Relaxed structures from a DFT study of a free-standing 3.01 nm thick (100) film of W (Im-3m); 19 atomic layers

They can include metastable forms, forms that only their symmetry keeps from distorting, and reference structures, such as a clean host or a free molecule. Many lattices were held, and may come from another functional.

A film (19 W atoms), relaxed in PBEsol:
19
Lattice="3.1728 0 0 0 3.1728 0 0 0 43.6" pbc="T T F"
W 0 0 7.811
W 1.586 1.586 9.191
W 0 0 10.81
W 1.586 1.586 12.357
W 0 0 13.937
W 1.586 1.586 15.499
W 0 0 17.076
W 1.586 1.586 18.651
W 0 0 20.226
W 1.586 1.586 21.8
W 0 0 23.374
W 1.586 1.586 24.949
W 0 0 26.524
W 1.586 1.586 28.101
W 0 0 29.663
W 1.586 1.586 31.243
W 0 0 32.79
W 1.586 1.586 34.409
W 0 0 35.789

A film (19 W atoms), relaxed in r2SCAN:
19
Lattice="3.1728 0 0 0 3.1728 0 0 0 43.6" pbc="T T F"
W 0 0 7.693
W 1.586 1.586 9.088
W 0 0 10.719
W 1.586 1.586 12.281
W 0 0 13.872
W 1.586 1.586 15.452
W 0 0 17.039
W 1.586 1.586 18.629
W 0 0 20.214
W 1.586 1.586 21.8
W 0 0 23.386
W 1.586 1.586 24.971
W 0 0 26.561
W 1.586 1.586 28.148
W 0 0 29.728
W 1.586 1.586 31.319
W 0 0 32.881
W 1.586 1.586 34.512
W 0 0 35.907
